Relaxed surfaces of Ni5O6 (C2/m)

Miller indices refer to the conventional cell with roughly a = 5.1 Å, b = 8.7 Å, c = 5.1 Å, beta = 110.6°. A slab's termination, or an adsorbate's site, needn't be the most stable one. Unless it was free, the lattice is the bulk crystal's, which may come from another functional.

A (10-1) slab with NH3 added as an adsorbate (3 H, 1 N, 40 Ni and 48 O atoms, net moment 14 μB), relaxed in r2SCAN+U with the first 22 atoms held:
92
Lattice="5.7958 8.6527 0 -5.7958 8.6527 0 0 0 20.489" pbc="T T F"
O -2.825 8.648 5.675
O 2.971 8.648 5.675
O -0.163 2.693 5.82
Ni -1.441 4.323 5.785
O -0.163 5.963 5.82
O -0.163 11.345 5.82
Ni -1.441 12.975 5.785
O -0.163 14.616 5.82
O -2.753 5.944 5.897
O 3.043 5.944 5.896
Ni -4.326 7.169 5.884
Ni 1.47 7.169 5.884
Ni -1.475 7.277 5.916
Ni 4.321 7.277 5.916
O -0.097 8.649 5.881
O 5.699 8.649 5.881
Ni -1.478 10.026 5.915
Ni 4.318 10.026 5.916
Ni -4.327 10.144 5.885
Ni 1.468 10.144 5.886
O -2.754 11.367 5.893
O 3.041 11.367 5.894
O -1.352 4.321 7.809
O -1.352 12.975 7.809
Ni -0.008 2.926 7.905
Ni -0.01 5.723 7.907
Ni -2.897 5.786 7.932
Ni 2.9 5.785 7.927
O -4.473 7.058 7.899
O 1.321 7.058 7.897
Ni 0.02 8.648 7.949
O -4.474 10.255 7.898
O 1.319 10.256 7.899
Ni -2.898 11.53 7.929
Ni 2.899 11.531 7.929
Ni -0.011 11.579 7.905
Ni -0.006 14.376 7.908
O 1.336 4.323 8.015
O -1.329 7.08 7.998
O 4.472 7.079 7.993
Ni -5.767 8.649 7.952
O -1.328 10.231 7.998
O 4.472 10.232 7.995
O 1.335 12.974 8.019
Ni 1.428 4.324 10.029
O -3.02 5.905 9.994
O 2.778 5.911 9.991
O -5.679 8.648 9.974
O 0.114 8.647 9.967
O -3.02 11.408 9.992
O 2.773 11.399 9.993
Ni 1.427 12.972 10.035
O 0.128 2.734 10.079
O 0.134 5.928 10.076
Ni -1.45 7.206 10.071
Ni 4.351 7.209 10.054
Ni -4.335 7.253 10.101
Ni 1.459 7.255 10.074
Ni -4.337 10.05 10.102
Ni 1.455 10.046 10.075
Ni -1.455 10.108 10.066
Ni 4.349 10.109 10.055
O 0.127 11.382 10.083
O 0.13 14.581 10.081
O 2.801 8.649 10.171
O -2.999 8.648 10.255
Ni -0.033 2.856 12.09
O 1.544 4.348 12.105
Ni -2.863 5.678 12.065
Ni 2.928 5.713 12.067
Ni -0.008 5.798 12.085
O -1.565 6.992 12.097
O 4.207 7.048 12.094
O -1.595 10.297 12.091
O 4.203 10.259 12.091
Ni -0.025 11.496 12.089
Ni -2.874 11.631 12.058
Ni 2.918 11.589 12.069
O 1.546 12.964 12.108
Ni -0.029 14.453 12.092
O -4.192 6.98 12.175
O 1.612 7.027 12.167
Ni 2.89 8.651 12.191
O -4.208 10.343 12.169
O 1.6 10.277 12.169
O -1.525 4.305 12.32
Ni -2.908 8.647 12.289
O -1.515 12.995 12.322
N -2.776 8.649 14.307
H -1.799 8.642 14.573
H -3.229 7.832 14.699
H -3.215 9.476 14.695

A (10-1) slab with NH3 added as an adsorbate (3 H, 1 N, 40 Ni and 48 O atoms, net moment 14 μB), relaxed in r2SCAN+U with the first 22 atoms held:
92
Lattice="5.7958 8.6527 0 -5.7958 8.6527 0 0 0 20.489" pbc="T T F"
O -2.825 8.648 5.675
O 2.971 8.648 5.675
O -0.163 2.693 5.82
Ni -1.441 4.323 5.785
O -0.163 5.963 5.82
O -0.163 11.345 5.82
Ni -1.441 12.975 5.785
O -0.163 14.616 5.82
O -2.753 5.944 5.897
O 3.043 5.944 5.896
Ni -4.326 7.169 5.884
Ni 1.47 7.169 5.884
Ni -1.475 7.277 5.916
Ni 4.321 7.277 5.916
O -0.097 8.649 5.881
O 5.699 8.649 5.881
Ni -1.478 10.026 5.915
Ni 4.318 10.026 5.916
Ni -4.327 10.144 5.885
Ni 1.468 10.144 5.886
O -2.754 11.367 5.893
O 3.041 11.367 5.894
O -1.352 4.322 7.809
O -1.352 12.975 7.808
Ni -0.01 2.932 7.895
Ni -0.008 5.721 7.91
Ni -2.899 5.786 7.929
Ni 2.898 5.782 7.932
O -4.476 7.057 7.894
O 1.321 7.053 7.897
Ni 0.025 8.647 7.947
O -4.481 10.263 7.905
O 1.321 10.257 7.897
Ni -2.896 11.531 7.934
Ni 2.898 11.533 7.93
Ni -0.008 11.582 7.903
Ni -0.009 14.377 7.907
O 1.33 4.317 8.032
O -1.324 7.076 7.992
O 4.469 7.079 7.993
Ni -5.771 8.652 7.952
O -1.323 10.234 7.991
O 4.475 10.241 8.002
O 1.334 12.977 8.017
O -3.026 5.911 9.99
O 2.774 5.903 9.99
O -5.681 8.648 9.969
O 0.118 8.645 9.963
Ni -1.438 10.106 10.049
O -3.007 11.401 9.997
O 2.776 11.406 9.99
Ni 1.425 12.98 10.034
Ni 1.422 4.307 10.057
O 0.127 5.92 10.083
Ni -1.447 7.199 10.055
Ni 1.456 7.246 10.082
Ni 4.345 7.21 10.056
Ni -4.338 7.258 10.078
Ni -4.329 10.043 10.1
Ni 1.46 10.047 10.072
Ni 4.353 10.118 10.067
O 0.134 11.384 10.08
O 0.126 14.588 10.084
O 0.14 2.715 10.18
O -2.982 8.643 10.161
O 2.797 8.644 10.171
O 1.578 4.315 12.117
Ni -2.89 5.716 12.075
Ni 2.934 5.697 12.069
Ni -0.03 5.781 12.088
O -1.589 7.033 12.095
O 4.201 7.054 12.095
O -1.551 10.264 12.086
O 4.182 10.261 12.088
Ni -0.005 11.508 12.094
Ni -2.831 11.593 12.061
Ni 2.921 11.613 12.059
O 1.534 12.984 12.106
Ni -0.023 14.481 12.095
Ni 0.014 2.772 12.212
O -4.198 7.041 12.163
O 1.599 7.004 12.168
Ni -2.865 8.64 12.186
Ni 2.874 8.641 12.189
O -4.1 10.245 12.171
O 1.613 10.294 12.165
O -1.585 4.37 12.333
O -1.5 12.983 12.328
N -0.026 2.739 14.234
H -0.291 1.797 14.499
H -0.73 3.387 14.563
H 0.867 2.961 14.659

A (10-1) slab with NH3 added as an adsorbate (3 H, 1 N, 40 Ni and 48 O atoms, net moment 16 μB), relaxed in r2SCAN+U with the first 22 atoms held:
92
Lattice="5.7958 8.6527 0 -5.7958 8.6527 0 0 0 20.489" pbc="T T F"
O -2.825 8.648 5.675
O 2.971 8.648 5.675
O -0.163 2.693 5.82
Ni -1.441 4.323 5.785
O -0.163 5.963 5.82
O -0.163 11.345 5.82
Ni -1.441 12.975 5.785
O -0.163 14.616 5.82
O -2.753 5.944 5.897
O 3.043 5.944 5.896
Ni -4.326 7.169 5.884
Ni 1.47 7.169 5.884
Ni -1.475 7.277 5.916
Ni 4.321 7.277 5.916
O -0.097 8.649 5.881
O 5.699 8.649 5.881
Ni -1.478 10.026 5.915
Ni 4.318 10.026 5.916
Ni -4.327 10.144 5.885
Ni 1.468 10.144 5.886
O -2.754 11.367 5.893
O 3.041 11.367 5.894
O -1.352 4.321 7.809
O -1.352 12.975 7.809
Ni -0.007 2.927 7.904
Ni -0.01 5.723 7.908
Ni -2.897 5.787 7.931
Ni 2.899 5.785 7.928
O -4.474 7.058 7.897
O 1.32 7.058 7.896
Ni 0.021 8.649 7.949
O -4.474 10.256 7.898
O 1.32 10.256 7.898
Ni -2.897 11.53 7.93
Ni 2.9 11.531 7.928
Ni -0.01 11.58 7.905
Ni -0.007 14.376 7.907
O 1.335 4.323 8.017
O -1.329 7.079 7.997
O 4.471 7.078 7.993
Ni -5.766 8.649 7.952
O -1.327 10.232 7.997
O 4.473 10.233 7.995
O 1.335 12.975 8.018
Ni 1.428 4.324 10.032
O -3.02 5.907 9.994
O 2.775 5.911 9.992
O -5.678 8.649 9.973
O 0.115 8.649 9.968
O -3.019 11.406 9.993
O 2.777 11.4 9.992
Ni 1.428 12.975 10.032
O 0.131 2.731 10.084
O 0.13 5.931 10.079
Ni -1.454 7.211 10.07
Ni 4.35 7.208 10.054
Ni -4.335 7.256 10.1
Ni 1.457 7.256 10.076
Ni -4.334 10.048 10.1
Ni 1.457 10.048 10.074
Ni -1.453 10.108 10.065
Ni 4.35 10.109 10.055
O 0.13 11.383 10.081
O 0.131 14.583 10.082
O -2.999 8.649 10.237
O 2.801 8.649 10.172
Ni -0.027 2.855 12.093
O 1.546 4.34 12.104
Ni -2.869 5.682 12.064
Ni 2.925 5.712 12.069
Ni -0.016 5.806 12.086
O -1.578 7.008 12.098
O 4.204 7.049 12.095
O -1.581 10.304 12.088
O 4.203 10.264 12.093
Ni -0.017 11.509 12.089
Ni -2.871 11.623 12.06
Ni 2.923 11.592 12.069
O 1.546 12.958 12.105
Ni -0.027 14.461 12.09
O -4.202 6.982 12.177
O 1.608 7.027 12.168
Ni 2.89 8.65 12.192
O -4.199 10.329 12.175
O 1.608 10.283 12.168
O -1.524 4.306 12.321
Ni -2.908 8.649 12.314
O -1.523 12.992 12.321
N -2.793 8.646 14.366
H -1.821 8.573 14.642
H -3.301 7.86 14.753
H -3.179 9.497 14.754

A (10-1) slab with NH3 added as an adsorbate (3 H, 1 N, 40 Ni and 48 O atoms, net moment 16 μB), relaxed in r2SCAN+U with the first 22 atoms held:
92
Lattice="5.7958 8.6527 0 -5.7958 8.6527 0 0 0 20.489" pbc="T T F"
O -2.825 8.648 5.675
O 2.971 8.648 5.675
O -0.163 2.693 5.82
Ni -1.441 4.323 5.785
O -0.163 5.963 5.82
O -0.163 11.345 5.82
Ni -1.441 12.975 5.785
O -0.163 14.616 5.82
O -2.753 5.944 5.897
O 3.043 5.944 5.896
Ni -4.326 7.169 5.884
Ni 1.47 7.169 5.884
Ni -1.475 7.277 5.916
Ni 4.321 7.277 5.916
O -0.097 8.649 5.881
O 5.699 8.649 5.881
Ni -1.478 10.026 5.915
Ni 4.318 10.026 5.916
Ni -4.327 10.144 5.885
Ni 1.468 10.144 5.886
O -2.754 11.367 5.893
O 3.041 11.367 5.894
O -1.352 4.321 7.81
O -1.352 12.975 7.808
Ni -0.009 2.929 7.911
Ni -0.008 5.72 7.908
Ni -2.898 5.785 7.928
Ni 2.898 5.782 7.931
O -4.477 7.057 7.896
O 1.321 7.054 7.897
Ni 0.024 8.647 7.946
O -4.477 10.26 7.903
O 1.321 10.257 7.898
Ni -2.898 11.531 7.932
Ni 2.9 11.532 7.929
Ni -0.009 11.581 7.902
Ni -0.009 14.376 7.905
O 1.332 4.319 8.029
O -1.325 7.075 7.992
O 4.469 7.078 7.992
Ni -5.772 8.652 7.95
O -1.324 10.234 7.992
O 4.474 10.238 8.002
O 1.334 12.976 8.017
O -3.025 5.91 9.99
O 2.776 5.907 9.991
O -5.681 8.647 9.967
O 0.116 8.646 9.963
Ni -1.444 10.108 10.049
O -3.011 11.404 9.994
O 2.775 11.405 9.991
Ni 1.425 12.978 10.033
O 0.136 2.723 10.141
Ni 1.422 4.312 10.052
O 0.128 5.925 10.084
Ni -1.448 7.202 10.053
Ni 4.346 7.211 10.054
Ni -4.338 7.258 10.077
Ni 1.457 7.25 10.078
Ni -4.335 10.049 10.094
Ni 1.458 10.048 10.071
Ni 4.355 10.12 10.068
O 0.132 11.385 10.081
O 0.128 14.586 10.084
O -2.988 8.646 10.165
O 2.796 8.645 10.169
O 1.579 4.327 12.114
Ni -2.881 5.706 12.069
Ni 2.935 5.7 12.069
Ni -0.023 5.796 12.086
O -1.59 7.033 12.095
O 4.203 7.046 12.097
O 4.179 10.25 12.086
O -1.567 10.269 12.087
Ni -0.012 11.504 12.092
Ni -2.848 11.596 12.059
Ni 2.92 11.603 12.059
O 1.538 12.98 12.104
Ni -0.02 14.476 12.093
Ni 0.006 2.804 12.238
O -4.189 7.03 12.165
O 1.608 7.009 12.169
Ni -2.88 8.64 12.187
Ni 2.877 8.645 12.189
O -4.133 10.256 12.162
O 1.606 10.292 12.166
O -1.562 4.351 12.33
O -1.511 12.98 12.324
N -0.025 2.788 14.305
H -0.199 1.834 14.597
H -0.779 3.376 14.641
H 0.842 3.098 14.727

A (10-1) slab (40 Ni and 48 O atoms, net moment 16 μB), relaxed in r2SCAN+U with the first 22 atoms held:
88
Lattice="5.7958 8.6527 0 -5.7958 8.6527 0 0 0 20.489" pbc="T T F"
O -2.825 8.648 5.675
O 2.971 8.648 5.675
O -0.163 2.693 5.82
Ni -1.441 4.323 5.785
O -0.163 5.963 5.82
O -0.163 11.345 5.82
Ni -1.441 12.975 5.785
O -0.163 14.616 5.82
O -2.753 5.944 5.897
O 3.043 5.944 5.896
Ni -4.326 7.169 5.884
Ni 1.47 7.169 5.884
Ni -1.475 7.277 5.916
Ni 4.321 7.277 5.916
O -0.097 8.649 5.881
O 5.699 8.649 5.881
Ni -1.478 10.026 5.915
Ni 4.318 10.026 5.916
Ni -4.327 10.144 5.885
Ni 1.468 10.144 5.886
O -2.754 11.367 5.893
O 3.041 11.367 5.894
O -1.352 4.322 7.809
O -1.352 12.975 7.809
Ni -0.009 2.928 7.905
Ni -0.008 5.722 7.907
Ni -2.897 5.785 7.93
Ni 2.899 5.785 7.93
O -4.476 7.056 7.897
O 1.32 7.056 7.897
Ni -5.772 8.649 7.949
Ni 0.024 8.649 7.949
O -4.476 10.257 7.898
O 1.32 10.257 7.898
Ni -2.897 11.532 7.93
Ni 2.899 11.532 7.93
Ni -0.009 11.581 7.905
Ni -0.008 14.375 7.907
O 1.334 4.323 8.021
O -1.326 7.077 7.995
O 4.47 7.077 7.994
O -1.325 10.234 7.996
O 4.471 10.234 7.996
O 1.334 12.975 8.021
Ni 1.426 4.323 10.038
O -3.021 5.908 9.992
O 2.775 5.908 9.992
O -5.679 8.649 9.968
O 0.116 8.649 9.966
O -3.02 11.403 9.993
O 2.776 11.403 9.994
Ni 1.426 12.975 10.039
O 0.13 2.73 10.091
O 0.13 5.931 10.089
Ni -1.449 7.205 10.058
Ni 4.348 7.206 10.058
Ni -4.337 7.254 10.083
Ni 1.459 7.255 10.083
Ni -4.337 10.049 10.08
Ni 1.459 10.048 10.08
Ni -1.449 10.111 10.058
Ni 4.348 10.111 10.058
O 0.13 11.382 10.091
O 0.13 14.583 10.089
O -2.994 8.648 10.179
O 2.802 8.648 10.179
Ni -0.019 2.843 12.104
O 1.547 4.323 12.105
Ni -2.868 5.699 12.072
Ni 2.928 5.699 12.073
Ni -0.019 5.818 12.102
O -1.592 7.041 12.095
O 4.204 7.04 12.094
O -1.593 10.27 12.091
O 4.203 10.271 12.091
Ni -0.02 11.496 12.103
Ni -2.87 11.603 12.071
Ni 2.925 11.603 12.072
O 1.547 12.975 12.105
Ni -0.018 14.471 12.102
O -4.183 7.019 12.167
O 1.613 7.019 12.167
Ni -2.905 8.649 12.203
Ni 2.891 8.649 12.203
O -4.183 10.289 12.167
O 1.613 10.29 12.167
O -1.521 4.322 12.315
O -1.52 12.975 12.315
